Relaxed structures from a DFT study of these cases:
- dichlorobis(cyclopentadienyl)hafnium adsorbed on a full inhibitor layer of acetylacetone (enol) (bound by Hacac → C5H7O2* + ½ H2; 2.5 per nm²) on bare Ru(0001)
- the reaction [C5H7O2]* + HfCp2Cl2 → Cl* + [C5H7O2]Hf(C5H5)2Cl* (HfCp2Cl2 = dichlorobis(cyclopentadienyl)hafnium) at a full inhibitor layer of acetylacetone (enol) (bound by Hacac → C5H7O2* + ½ H2; 2.5 per nm²) on bare Ru(0001)
- the reaction HfCp2Cl2 → Hf(C5H5)2Cl* + Cl* (HfCp2Cl2 = dichlorobis(cyclopentadienyl)hafnium) at a full inhibitor layer of acetylacetone (enol) (bound by Hacac → C5H7O2* + ½ H2; 2.5 per nm²) on bare Ru(0001)
- the reaction HfCp2Cl2 → C10H9Cl2Hf* + H* (by C-H scission; HfCp2Cl2 = dichlorobis(cyclopentadienyl)hafnium) at a full inhibitor layer of acetylacetone (enol) (bound by Hacac → C5H7O2* + ½ H2; 2.5 per nm²) on bare Ru(0001)
- dichlorobis(cyclopentadienyl)hafnium adsorbed on a full inhibitor layer of acetylacetone (enol) (bound by Hacac → C5H7O2* + ½ H2; 2.5 per nm²), less one molecule per cell, on bare Ru(0001)
- the reaction [C5H7O2]* + HfCp2Cl2 → Cl* + [C5H7O2]Hf(C5H5)2Cl* (HfCp2Cl2 = dichlorobis(cyclopentadienyl)hafnium) at a full inhibitor layer of acetylacetone (enol) (bound by Hacac → C5H7O2* + ½ H2; 2.5 per nm²), less one molecule per cell, on bare Ru(0001)
- the reaction HfCp2Cl2 → C10H9Cl2Hf* + H* (by C-H scission; HfCp2Cl2 = dichlorobis(cyclopentadienyl)hafnium) at a full inhibitor layer of acetylacetone (enol) (bound by Hacac → C5H7O2* + ½ H2; 2.5 per nm²), less one molecule per cell, on bare Ru(0001)

They can include metastable forms and reference structures, such as a clean host or a free molecule. Learned potentials proposed many of the starting structures, and made any amorphous part.

A slab (C30Cl2H38HfO8Ru100), relaxed in r2SCAN+rVV10 with the first 50 atoms held:
179
Lattice="13.485 0 0 -6.7425 11.6784 0 0 0 27.5" pbc="T T F"
Ru 0 1.557 6
Ru 2.697 1.557 6
Ru 5.394 1.557 6
Ru 8.091 1.557 6
Ru 10.788 1.557 6
Ru -1.349 3.893 6
Ru 1.348 3.893 6
Ru 4.045 3.893 6
Ru 6.742 3.893 6
Ru 9.439 3.893 6
Ru -2.697 6.229 6
Ru 0 6.229 6
Ru 2.697 6.229 6
Ru 5.394 6.229 6
Ru 8.091 6.229 6
Ru -4.046 8.564 6
Ru -1.349 8.564 6
Ru 1.348 8.564 6
Ru 4.045 8.564 6
Ru 6.742 8.564 6
Ru -5.394 10.9 6
Ru -2.697 10.9 6
Ru 0 10.9 6
Ru 2.697 10.9 6
Ru 5.394 10.9 6
Ru 1.348 0.779 8.126
Ru 4.045 0.779 8.126
Ru 6.742 0.779 8.126
Ru 9.439 0.779 8.126
Ru 12.136 0.779 8.126
Ru 0 3.114 8.126
Ru 2.697 3.114 8.126
Ru 5.394 3.114 8.126
Ru 8.091 3.114 8.126
Ru 10.788 3.114 8.126
Ru -1.349 5.45 8.126
Ru 1.348 5.45 8.126
Ru 4.045 5.45 8.126
Ru 6.742 5.45 8.126
Ru 9.439 5.45 8.126
Ru -2.697 7.786 8.126
Ru 0 7.786 8.126
Ru 2.697 7.786 8.126
Ru 5.394 7.786 8.126
Ru 8.091 7.786 8.126
Ru -4.046 10.121 8.126
Ru -1.349 10.121 8.126
Ru 1.348 10.121 8.126
Ru 4.045 10.121 8.126
Ru 6.742 10.121 8.126
Ru 2.682 1.548 10.235
Ru 5.388 1.559 10.235
Ru 1.342 3.904 10.23
Ru 4.048 3.898 10.225
Ru 9.438 3.898 10.249
Ru -2.7 6.226 10.238
Ru 5.406 6.238 10.234
Ru 8.091 6.243 10.241
Ru -2.702 10.897 10.249
Ru 0.01 10.91 10.232
Ru 2.718 10.9 10.217
Ru 5.38 10.9 10.242
Ru 10.784 1.55 10.262
Ru 0.012 1.55 10.287
Ru 8.102 1.553 10.261
Ru -1.353 3.899 10.276
Ru 6.754 3.899 10.26
Ru -0.009 6.221 10.263
Ru 2.693 6.233 10.251
Ru -4.043 8.56 10.26
Ru -1.353 8.559 10.258
Ru 1.356 8.571 10.256
Ru 4.047 8.562 10.258
Ru 6.745 8.573 10.261
Ru -5.393 10.91 10.271
Ru 12.129 0.746 12.309
Ru 4.016 0.833 12.303
Ru 6.685 0.8 12.269
Ru 0.016 3.118 12.325
Ru 2.726 3.12 12.256
Ru 5.403 3.136 12.259
Ru 8.099 3.113 12.328
Ru 10.787 3.104 12.289
Ru 6.75 5.43 12.274
Ru 9.468 5.42 12.331
Ru 1.347 5.467 12.308
Ru 4.081 5.473 12.285
Ru 5.377 7.742 12.329
Ru -2.658 7.757 12.308
Ru -0.003 7.79 12.259
Ru 2.707 7.825 12.325
Ru -4.023 10.121 12.304
Ru -1.336 10.132 12.279
Ru 1.296 10.111 12.299
Ru 4.063 10.14 12.282
Ru 6.692 10.144 12.296
Ru 1.361 0.781 12.377
Ru -1.286 5.435 12.385
Ru 8.057 7.813 12.394
Ru 9.474 0.796 12.482
H 12.138 2.258 13.29
C 3.727 2.201 14.045
H 2.98 3.083 14.109
H 4.068 5.583 14.104
C -0.195 5.046 14.175
C 4.816 6.486 14.173
C 0.385 10.08 14.289
O 6.61 0.717 14.364
C -3.945 6.893 14.445
O -2.851 7.654 14.405
C 8.151 8.97 14.404
H 6.83 10.696 14.436
C 0.805 11.454 14.38
C 8.919 0.205 14.541
O 1.825 0.87 14.543
C 9.287 1.585 14.523
H 4.659 2.553 14.514
O 8.263 2.575 14.522
C 9.631 5.473 14.499
H 0.968 6.967 14.461
C 8.26 7.561 14.54
O 2.998 7.982 14.498
O -4.166 9.733 14.462
H -0.706 9.979 14.461
H 7.416 2.029 14.574
C 0.923 5.893 14.584
H -3.423 9.018 14.556
H 5.674 6.076 14.712
C 3.087 1.118 14.769
H -2.895 5.107 14.839
H 6.061 9.122 14.817
H 8.774 4.953 14.916
C 4.109 7.477 14.946
H 0.916 9.325 14.858
C 6.966 9.709 14.926
H -0.659 2.998 15.016
C 0.011 3.837 14.953
H 7.432 7.011 14.968
H 2.879 11.181 14.973
H 10.782 3.017 15.08
H 11.254 1.321 15.315
C 10.427 2.03 15.376
C 1.786 5.188 15.485
C 1.211 3.913 15.698
H 2.628 8.998 15.74
C 3.774 0.495 15.863
H 4.848 0.604 15.91
H 2.722 5.552 15.88
H 1.486 0.129 16.006
H 7.118 9.939 15.986
C 4.593 7.871 16.236
H 1.633 3.1 16.274
H 10.085 2.109 16.414
H 5.504 7.418 16.603
O 2.854 9.413 16.62
Cl -0.623 7.829 16.664
O -4.959 11.433 16.88
C -3.624 11.521 16.858
Hf -0.023 5.549 17.016
C 3.986 8.825 17.002
Cl -2.182 4.597 17.348
H 2.791 4.462 18.009
H -3.153 9.783 17.967
C -2.96 10.86 18.008
H -1.884 11.018 17.985
H 2.389 7.102 18.245
H 4.729 10.378 18.231
C 4.505 9.31 18.304
C 1.936 4.934 18.467
C 1.731 6.324 18.602
H 5.407 8.777 18.596
H 0.643 3.201 19.005
C 0.807 4.268 18.995
H -3.368 11.228 18.952
H 3.745 9.199 19.082
C 0.49 6.517 19.264
C -0.076 5.253 19.507
H 0.04 7.469 19.491
H -1.037 5.064 19.956

A slab (C20H28O8Ru100), relaxed in r2SCAN+rVV10 with the first 50 atoms held:
156
Lattice="13.485 0 0 -6.7425 11.6784 0 0 0 27.5" pbc="T T F"
Ru 0 1.557 6
Ru 2.697 1.557 6
Ru 5.394 1.557 6
Ru 8.091 1.557 6
Ru 10.788 1.557 6
Ru -1.349 3.893 6
Ru 1.348 3.893 6
Ru 4.045 3.893 6
Ru 6.742 3.893 6
Ru 9.439 3.893 6
Ru -2.697 6.229 6
Ru 0 6.229 6
Ru 2.697 6.229 6
Ru 5.394 6.229 6
Ru 8.091 6.229 6
Ru -4.046 8.564 6
Ru -1.349 8.564 6
Ru 1.348 8.564 6
Ru 4.045 8.564 6
Ru 6.742 8.564 6
Ru -5.394 10.9 6
Ru -2.697 10.9 6
Ru 0 10.9 6
Ru 2.697 10.9 6
Ru 5.394 10.9 6
Ru 1.348 0.779 8.126
Ru 4.045 0.779 8.126
Ru 6.742 0.779 8.126
Ru 9.439 0.779 8.126
Ru 12.136 0.779 8.126
Ru 0 3.114 8.126
Ru 2.697 3.114 8.126
Ru 5.394 3.114 8.126
Ru 8.091 3.114 8.126
Ru 10.788 3.114 8.126
Ru -1.349 5.45 8.126
Ru 1.348 5.45 8.126
Ru 4.045 5.45 8.126
Ru 6.742 5.45 8.126
Ru 9.439 5.45 8.126
Ru -2.697 7.786 8.126
Ru 0 7.786 8.126
Ru 2.697 7.786 8.126
Ru 5.394 7.786 8.126
Ru 8.091 7.786 8.126
Ru -4.046 10.121 8.126
Ru -1.349 10.121 8.126
Ru 1.348 10.121 8.126
Ru 4.045 10.121 8.126
Ru 6.742 10.121 8.126
Ru 2.68 1.552 10.24
Ru 5.387 1.558 10.241
Ru 1.338 3.906 10.233
Ru 4.046 3.895 10.231
Ru -2.704 6.229 10.245
Ru 2.686 6.232 10.241
Ru 5.405 6.24 10.236
Ru 8.09 6.24 10.241
Ru 0.011 10.912 10.238
Ru 2.716 10.896 10.219
Ru 0.008 1.547 10.262
Ru 10.785 1.549 10.257
Ru 8.104 1.553 10.262
Ru -1.345 3.889 10.26
Ru 6.754 3.9 10.264
Ru 9.444 3.897 10.257
Ru 0.005 6.229 10.255
Ru -4.045 8.558 10.261
Ru -1.347 8.562 10.254
Ru 1.352 8.572 10.26
Ru 4.047 8.56 10.261
Ru 6.745 8.567 10.263
Ru -5.395 10.91 10.272
Ru -2.704 10.9 10.253
Ru 5.378 10.905 10.259
Ru 4.017 0.837 12.308
Ru 6.693 0.807 12.281
Ru 12.141 0.774 12.294
Ru -0.007 3.133 12.291
Ru 2.704 3.132 12.28
Ru 5.405 3.136 12.263
Ru 8.106 3.121 12.329
Ru 10.839 3.101 12.277
Ru -1.297 5.434 12.282
Ru 1.322 5.44 12.292
Ru 6.748 5.433 12.279
Ru 9.483 5.419 12.347
Ru 4.063 5.471 12.292
Ru 0.013 7.749 12.271
Ru 5.367 7.732 12.34
Ru -2.642 7.766 12.306
Ru 2.68 7.796 12.343
Ru -4.029 10.119 12.303
Ru -1.332 10.138 12.282
Ru 1.294 10.111 12.303
Ru 4.061 10.13 12.29
Ru 6.685 10.137 12.301
Ru 1.336 0.791 12.381
Ru 8.063 7.82 12.422
Ru 9.491 0.796 12.482
C 3.699 2.197 14.057
H 2.941 3.076 14.133
H 4.051 5.547 14.123
C 4.779 6.468 14.187
C 0.429 10.121 14.308
O 6.678 0.758 14.384
O -2.773 7.673 14.416
C 8.164 8.894 14.398
H 6.781 10.569 14.448
C 0.87 11.492 14.405
O 1.803 0.852 14.535
C 9.372 1.62 14.492
H 4.626 2.547 14.534
O 8.343 2.606 14.524
C 9.813 5.46 14.518
C -3.84 6.873 14.462
C 8.336 7.488 14.55
O 2.904 7.881 14.515
O -4.179 9.713 14.456
H -0.665 10.044 14.476
C 8.992 0.238 14.558
H 7.498 2.056 14.592
H -3.411 9.042 14.556
H 5.647 6.081 14.727
C 3.058 1.109 14.774
H 11.044 2.978 14.759
H -2.676 5.152 14.829
H 0.95 9.34 14.847
H 6.08 8.974 14.863
C 6.967 9.592 14.946
H 9.004 4.881 14.952
H 7.536 6.906 14.991
C 4.024 7.418 14.972
H 2.95 11.208 14.984
C 10.588 2.098 15.23
H 11.349 1.317 15.257
H 2.516 8.885 15.736
C 3.743 0.487 15.868
H 4.814 0.619 15.933
H 1.452 0.107 15.995
H 7.137 9.845 15.998
H 10.307 2.382 16.252
C 4.488 7.819 16.264
H 5.4 7.38 16.642
O 2.71 9.313 16.62
O -4.992 11.403 16.865
C -3.662 11.514 16.86
C 3.845 8.752 17.024
H -3.214 9.813 18.037
C -3.008 10.887 18.035
H -1.931 11.04 18.015
C 4.328 9.242 18.338
H 4.522 10.316 18.276
H 5.24 8.734 18.641
H -3.418 11.295 18.962
H 3.558 9.098 19.1

A slab (C30Cl2H38HfO8Ru100), relaxed in r2SCAN+rVV10 with the first 50 atoms held:
179
Lattice="13.485 0 0 -6.7425 11.6784 0 0 0 27.5" pbc="T T F"
Ru 0 1.557 6
Ru 2.697 1.557 6
Ru 5.394 1.557 6
Ru 8.091 1.557 6
Ru 10.788 1.557 6
Ru -1.349 3.893 6
Ru 1.348 3.893 6
Ru 4.045 3.893 6
Ru 6.742 3.893 6
Ru 9.439 3.893 6
Ru -2.697 6.229 6
Ru 0 6.229 6
Ru 2.697 6.229 6
Ru 5.394 6.229 6
Ru 8.091 6.229 6
Ru -4.046 8.564 6
Ru -1.349 8.564 6
Ru 1.348 8.564 6
Ru 4.045 8.564 6
Ru 6.742 8.564 6
Ru -5.394 10.9 6
Ru -2.697 10.9 6
Ru 0 10.9 6
Ru 2.697 10.9 6
Ru 5.394 10.9 6
Ru 1.348 0.779 8.126
Ru 4.045 0.779 8.126
Ru 6.742 0.779 8.126
Ru 9.439 0.779 8.126
Ru 12.136 0.779 8.126
Ru 0 3.114 8.126
Ru 2.697 3.114 8.126
Ru 5.394 3.114 8.126
Ru 8.091 3.114 8.126
Ru 10.788 3.114 8.126
Ru -1.349 5.45 8.126
Ru 1.348 5.45 8.126
Ru 4.045 5.45 8.126
Ru 6.742 5.45 8.126
Ru 9.439 5.45 8.126
Ru -2.697 7.786 8.126
Ru 0 7.786 8.126
Ru 2.697 7.786 8.126
Ru 5.394 7.786 8.126
Ru 8.091 7.786 8.126
Ru -4.046 10.121 8.126
Ru -1.349 10.121 8.126
Ru 1.348 10.121 8.126
Ru 4.045 10.121 8.126
Ru 6.742 10.121 8.126
Ru 2.689 1.559 10.247
Ru 5.405 1.556 10.247
Ru 10.79 1.565 10.224
Ru -1.343 3.888 10.23
Ru 9.446 3.891 10.249
Ru -2.702 6.227 10.245
Ru 2.706 6.208 10.248
Ru 5.401 6.217 10.242
Ru -4.053 8.562 10.248
Ru -1.355 8.569 10.238
Ru 1.35 8.554 10.232
Ru -0.001 10.915 10.236
Ru 2.707 10.894 10.249
Ru 0.001 1.565 10.254
Ru 8.09 1.558 10.26
Ru 1.36 3.897 10.251
Ru 4.035 3.889 10.252
Ru 6.75 3.891 10.272
Ru 0.013 6.219 10.263
Ru 8.09 6.238 10.263
Ru 4.049 8.55 10.258
Ru 6.739 8.562 10.278
Ru -5.404 10.903 10.255
Ru -2.704 10.899 10.252
Ru 5.393 10.899 10.258
Ru 9.415 0.707 12.347
Ru 1.312 0.782 12.307
Ru 4.054 0.801 12.301
Ru 6.737 0.802 12.285
Ru 12.121 0.794 12.308
Ru 2.727 3.04 12.344
Ru -0.006 3.114 12.276
Ru 5.443 3.094 12.268
Ru -1.342 5.42 12.268
Ru 6.754 5.421 12.288
Ru 9.475 5.448 12.326
Ru -2.666 7.788 12.277
Ru -0.019 7.797 12.256
Ru 2.672 7.777 12.282
Ru 5.379 7.752 12.313
Ru -4.034 10.136 12.28
Ru -1.323 10.14 12.276
Ru 1.321 10.117 12.264
Ru 4.017 10.104 12.322
Ru 6.715 10.126 12.307
Ru 8.119 3.085 12.357
Ru 10.785 3.123 12.35
Ru 1.302 5.448 12.371
Ru 4.094 5.379 12.447
Ru 8.075 7.811 12.394
C 10.604 1.193 14.086
H 3.922 0.905 14.159
H 11.728 0.952 14.183
C 3.45 1.97 14.198
Cl -0.072 9.393 14.244
H 6.605 10.612 14.314
O 1.363 0.894 14.429
C 10.342 2.621 14.386
C 4.831 5.899 14.429
C 2.326 6.248 14.448
C -3.858 7.06 14.435
O 2.544 7.566 14.377
O -2.77 7.83 14.387
C 8.215 9.102 14.426
C 3.629 10.399 14.41
C 9.809 0.079 14.533
O 8.896 2.847 14.546
C 3.499 5.402 14.534
C 9.799 5.652 14.459
O 5.034 7.307 14.5
H -3.354 9.16 14.52
O -4.113 9.873 14.451
H 6.911 5.213 14.55
C 1.016 5.712 14.562
H 4.082 7.666 14.562
C 8.339 7.696 14.555
H -2.67 5.376 14.722
H 4.167 2.558 14.771
H 0.23 6.411 14.834
H 2.929 9.664 14.79
H 6.32 1.334 14.868
C 2.205 1.764 14.901
H 8.541 2.022 14.937
H 9.035 5.058 14.95
H 4.578 10.316 14.948
H 3.353 4.416 14.95
H 0.933 4.72 14.997
H 7.519 7.153 14.999
C 7.019 9.8 14.965
C 5.949 5.149 15.088
H 5.706 4.09 15.153
H 6.233 9.081 15.173
H -1.335 3.334 15.322
O 8.83 0.316 15.449
H 0.293 0.838 15.568
C 11.117 3.105 15.601
C 6.16 1.217 15.937
H 7.302 10.334 15.878
H 10.67 3.988 16.048
H -1.576 10.908 16.044
C 1.895 2.406 16.137
H 6.117 5.544 16.1
H 1.721 8.8 16.108
H 11.135 2.326 16.367
O -0.056 1.122 16.469
H 2.588 3.128 16.548
C 5.568 0.091 16.557
H 7.106 3.037 16.798
C 0.786 2.068 16.869
C 6.561 2.117 16.942
C 1.728 9.281 17.073
Hf 7.975 0.062 17.235
H 3.843 9.948 17.297
H -0.386 9.083 17.713
C 2.849 9.867 17.711
C 0.614 9.427 17.926
C 5.56 0.327 17.956
H -0.587 3.11 18.091
C 6.187 1.563 18.198
C 0.418 2.686 18.166
Cl 9.387 1.676 18.372
H 1.123 3.464 18.452
H -1.582 11.339 18.705
H 0.379 1.922 18.946
C 2.431 10.347 18.971
C 1.048 10.095 19.103
H 6.382 2.004 19.163
H 3.045 10.872 19.683
H 0.437 10.356 19.953

A slab (C30Cl2H38HfO8Ru100), relaxed in r2SCAN+rVV10 with the first 50 atoms held:
179
Lattice="13.485 0 0 -6.7425 11.6784 0 0 0 27.5" pbc="T T F"
Ru 0 1.557 6
Ru 2.697 1.557 6
Ru 5.394 1.557 6
Ru 8.091 1.557 6
Ru 10.788 1.557 6
Ru -1.349 3.893 6
Ru 1.348 3.893 6
Ru 4.045 3.893 6
Ru 6.742 3.893 6
Ru 9.439 3.893 6
Ru -2.697 6.229 6
Ru 0 6.229 6
Ru 2.697 6.229 6
Ru 5.394 6.229 6
Ru 8.091 6.229 6
Ru -4.046 8.564 6
Ru -1.349 8.564 6
Ru 1.348 8.564 6
Ru 4.045 8.564 6
Ru 6.742 8.564 6
Ru -5.394 10.9 6
Ru -2.697 10.9 6
Ru 0 10.9 6
Ru 2.697 10.9 6
Ru 5.394 10.9 6
Ru 1.348 0.779 8.126
Ru 4.045 0.779 8.126
Ru 6.742 0.779 8.126
Ru 9.439 0.779 8.126
Ru 12.136 0.779 8.126
Ru 0 3.114 8.126
Ru 2.697 3.114 8.126
Ru 5.394 3.114 8.126
Ru 8.091 3.114 8.126
Ru 10.788 3.114 8.126
Ru -1.349 5.45 8.126
Ru 1.348 5.45 8.126
Ru 4.045 5.45 8.126
Ru 6.742 5.45 8.126
Ru 9.439 5.45 8.126
Ru -2.697 7.786 8.126
Ru 0 7.786 8.126
Ru 2.697 7.786 8.126
Ru 5.394 7.786 8.126
Ru 8.091 7.786 8.126
Ru -4.046 10.121 8.126
Ru -1.349 10.121 8.126
Ru 1.348 10.121 8.126
Ru 4.045 10.121 8.126
Ru 6.742 10.121 8.126
Ru 2.689 1.559 10.246
Ru 5.405 1.557 10.247
Ru 10.789 1.564 10.222
Ru -1.342 3.888 10.23
Ru 9.446 3.892 10.249
Ru -2.703 6.226 10.245
Ru 2.706 6.208 10.247
Ru 5.402 6.217 10.242
Ru -4.052 8.562 10.248
Ru -1.355 8.569 10.239
Ru 1.35 8.555 10.232
Ru -0.001 10.915 10.235
Ru 2.708 10.896 10.249
Ru 0.002 1.565 10.254
Ru 8.09 1.558 10.259
Ru 1.36 3.896 10.251
Ru 4.035 3.889 10.252
Ru 6.75 3.891 10.272
Ru 0.013 6.22 10.263
Ru 8.089 6.238 10.262
Ru 4.048 8.549 10.257
Ru 6.739 8.563 10.278
Ru -5.405 10.903 10.255
Ru -2.704 10.9 10.252
Ru 5.393 10.899 10.26
Ru 9.414 0.706 12.347
Ru 1.311 0.781 12.307
Ru 4.055 0.801 12.301
Ru 6.738 0.803 12.285
Ru 12.122 0.795 12.307
Ru 2.727 3.04 12.344
Ru -0.005 3.114 12.276
Ru 5.443 3.095 12.268
Ru 10.784 3.123 12.349
Ru -1.343 5.42 12.268
Ru 6.754 5.422 12.288
Ru 9.475 5.449 12.325
Ru -2.667 7.788 12.277
Ru -0.018 7.798 12.256
Ru 2.672 7.777 12.282
Ru 5.378 7.752 12.313
Ru -4.034 10.135 12.28
Ru -1.323 10.14 12.276
Ru 1.321 10.118 12.263
Ru 4.018 10.104 12.321
Ru 6.713 10.126 12.304
Ru 8.12 3.085 12.357
Ru 1.302 5.448 12.37
Ru 4.093 5.379 12.446
Ru 8.074 7.816 12.402
C 10.606 1.19 14.084
H 3.918 0.905 14.16
H 11.729 0.948 14.182
C 3.448 1.97 14.2
Cl -0.071 9.394 14.244
H 6.62 10.613 14.338
O 1.363 0.89 14.428
C 10.344 2.618 14.383
C 4.829 5.898 14.43
C 2.324 6.249 14.448
C -3.852 7.055 14.436
O 2.543 7.566 14.378
O -2.765 7.826 14.386
C 8.216 9.094 14.425
O -4.113 9.87 14.448
C 3.629 10.397 14.41
C 9.812 0.077 14.534
O 8.898 2.844 14.544
C 3.496 5.401 14.533
C 9.805 5.647 14.458
O 5.033 7.305 14.501
H -3.353 9.162 14.519
H 6.909 5.214 14.555
C 1.014 5.713 14.562
H 4.082 7.666 14.562
C 8.345 7.689 14.561
H -2.663 5.371 14.719
H 4.166 2.557 14.774
H 0.228 6.412 14.833
H 2.932 9.662 14.793
H 6.293 1.252 14.869
C 2.202 1.763 14.901
H 8.543 2.016 14.935
H 3.35 4.415 14.948
H 9.042 5.052 14.948
H 4.583 10.314 14.94
H 0.93 4.721 14.997
H 7.527 7.144 15.009
C 7.024 9.791 14.977
H 5.703 4.086 15.147
C 5.945 5.146 15.09
H 6.233 9.074 15.173
H -1.336 3.348 15.313
O 8.832 0.317 15.447
H 0.295 0.827 15.566
C 11.121 3.104 15.597
C 6.145 1.16 15.943
H 7.311 10.304 15.901
C 1.886 2.406 16.136
H 10.665 3.977 16.052
H 6.109 5.536 16.104
H 1.716 8.795 16.126
H -1.567 10.844 16.112
H 11.152 2.32 16.357
O -0.057 1.111 16.466
H 2.575 3.131 16.548
C 5.573 0.044 16.598
H 7.083 3.011 16.747
C 0.777 2.062 16.866
C 6.549 2.089 16.921
C 1.747 9.283 17.088
Hf 7.989 0.061 17.241
H 3.866 9.958 17.254
C 2.882 9.878 17.693
H -0.349 9.083 17.786
C 5.581 0.314 17.992
C 0.655 9.432 17.969
H -0.6 3.102 18.084
C 6.196 1.563 18.194
C 0.405 2.678 18.163
Cl 9.384 1.702 18.36
H 1.108 3.456 18.453
H -1.541 11.339 18.762
H 0.362 1.913 18.942
C 2.494 10.368 18.958
H 6.399 2.03 19.145
C 1.116 10.114 19.127
H 3.125 10.903 19.648
H 0.525 10.382 19.99

A slab (C25Cl2H31HfO6Ru100), relaxed in r2SCAN+rVV10 with the first 50 atoms held:
165
Lattice="13.485 0 0 -6.7425 11.6784 0 0 0 27.5" pbc="T T F"
Ru 0 1.557 6
Ru 2.697 1.557 6
Ru 5.394 1.557 6
Ru 8.091 1.557 6
Ru 10.788 1.557 6
Ru -1.349 3.893 6
Ru 1.348 3.893 6
Ru 4.045 3.893 6
Ru 6.742 3.893 6
Ru 9.439 3.893 6
Ru -2.697 6.229 6
Ru 0 6.229 6
Ru 2.697 6.229 6
Ru 5.394 6.229 6
Ru 8.091 6.229 6
Ru -4.046 8.564 6
Ru -1.349 8.564 6
Ru 1.348 8.564 6
Ru 4.045 8.564 6
Ru 6.742 8.564 6
Ru -5.394 10.9 6
Ru -2.697 10.9 6
Ru 0 10.9 6
Ru 2.697 10.9 6
Ru 5.394 10.9 6
Ru 1.348 0.779 8.126
Ru 4.045 0.779 8.126
Ru 6.742 0.779 8.126
Ru 9.439 0.779 8.126
Ru 12.136 0.779 8.126
Ru 0 3.114 8.126
Ru 2.697 3.114 8.126
Ru 5.394 3.114 8.126
Ru 8.091 3.114 8.126
Ru 10.788 3.114 8.126
Ru -1.349 5.45 8.126
Ru 1.348 5.45 8.126
Ru 4.045 5.45 8.126
Ru 6.742 5.45 8.126
Ru 9.439 5.45 8.126
Ru -2.697 7.786 8.126
Ru 0 7.786 8.126
Ru 2.697 7.786 8.126
Ru 5.394 7.786 8.126
Ru 8.091 7.786 8.126
Ru -4.046 10.121 8.126
Ru -1.349 10.121 8.126
Ru 1.348 10.121 8.126
Ru 4.045 10.121 8.126
Ru 6.742 10.121 8.126
Ru 0.004 1.554 10.249
Ru 2.687 1.552 10.244
Ru 5.395 1.56 10.249
Ru 10.785 1.554 10.249
Ru -1.343 3.895 10.246
Ru 4.043 3.896 10.239
Ru 2.706 6.221 10.247
Ru 5.397 6.225 10.239
Ru 1.349 8.573 10.245
Ru -5.399 10.9 10.244
Ru 0.011 10.913 10.24
Ru 2.713 10.906 10.224
Ru 8.102 1.551 10.26
Ru 1.359 3.899 10.261
Ru 6.747 3.893 10.264
Ru 9.439 3.9 10.256
Ru -2.712 6.232 10.251
Ru 0.009 6.216 10.261
Ru 8.09 6.24 10.256
Ru -4.056 8.56 10.262
Ru -1.353 8.571 10.251
Ru 4.046 8.56 10.27
Ru 6.746 8.562 10.273
Ru -2.705 10.903 10.266
Ru 5.38 10.904 10.256
Ru 1.302 0.793 12.281
Ru 4.019 0.79 12.297
Ru 6.704 0.778 12.291
Ru 12.169 0.776 12.291
Ru 0.004 3.086 12.284
Ru 2.675 3.087 12.283
Ru 5.409 3.117 12.259
Ru 8.097 3.111 12.321
Ru 10.84 3.105 12.274
Ru -1.335 5.432 12.271
Ru 6.751 5.43 12.283
Ru 9.486 5.424 12.35
Ru -2.656 7.785 12.298
Ru -0.013 7.787 12.254
Ru 2.682 7.819 12.293
Ru 5.382 7.772 12.322
Ru -4.05 10.142 12.308
Ru -1.348 10.132 12.263
Ru 1.308 10.103 12.314
Ru 4.072 10.135 12.288
Ru 6.695 10.153 12.296
Ru 4.084 5.382 12.445
Ru 1.3 5.476 12.378
Ru 9.5 0.806 12.469
Ru 8.061 7.842 12.459
O 6.78 0.641 14.398
C 4.803 5.833 14.435
O 2.633 7.637 14.395
O -2.743 7.728 14.417
C 1.058 11.46 14.44
C 9.414 1.72 14.462
O 8.315 2.626 14.518
H 6.853 5.074 14.515
C 3.442 5.406 14.533
C 9.872 5.508 14.508
C 0.968 5.938 14.526
C 2.332 6.337 14.451
C -3.805 6.922 14.469
O 5.069 7.229 14.503
C 8.163 8.922 14.451
O -4.181 9.762 14.484
C 0.809 10.057 14.452
C 9.139 0.32 14.564
Cl 3.859 1.879 14.623
H 7.512 2.01 14.583
H 11.052 3.151 14.647
C 8.37 7.52 14.587
H 4.129 7.631 14.574
H -3.406 9.094 14.553
H 6.603 10.447 14.61
H -0.216 9.777 14.704
H -2.603 5.229 14.805
H 0.271 6.744 14.761
H 3.244 4.427 14.949
H 1.561 9.408 14.889
H 1.154 3.042 15.044
H 9.096 4.912 14.98
H 0.729 5.004 15.018
H 7.579 6.936 15.034
H 3.158 11.349 14.983
H 5.616 3.983 15.136
C 5.898 5.033 15.072
C 7.001 9.567 15.142
H 11.404 1.525 15.215
C 10.619 2.28 15.158
H 0.814 0.453 15.301
H 6.194 8.854 15.27
H -2.021 10.954 15.507
C 1.088 2.536 16
C 0.907 1.137 16.132
H 6.096 5.407 16.084
H 7.332 9.918 16.127
H 10.339 2.605 16.168
C -2.178 11.215 16.543
H 6.259 0.921 16.928
Hf 3.189 1.567 16.982
H -4.058 10.159 17.05
C 5.38 0.416 17.297
C 1.201 3.092 17.285
C -3.263 10.822 17.352
C 0.885 0.832 17.51
H 1.388 4.129 17.516
Cl 4.253 3.553 17.807
H -5.997 11.534 17.947
C 1.105 2.035 18.229
C 4.809 0.546 18.583
C -3.117 11.453 18.619
H 1.155 2.138 19.303
H 5.182 1.17 19.38
H -3.779 11.346 19.464
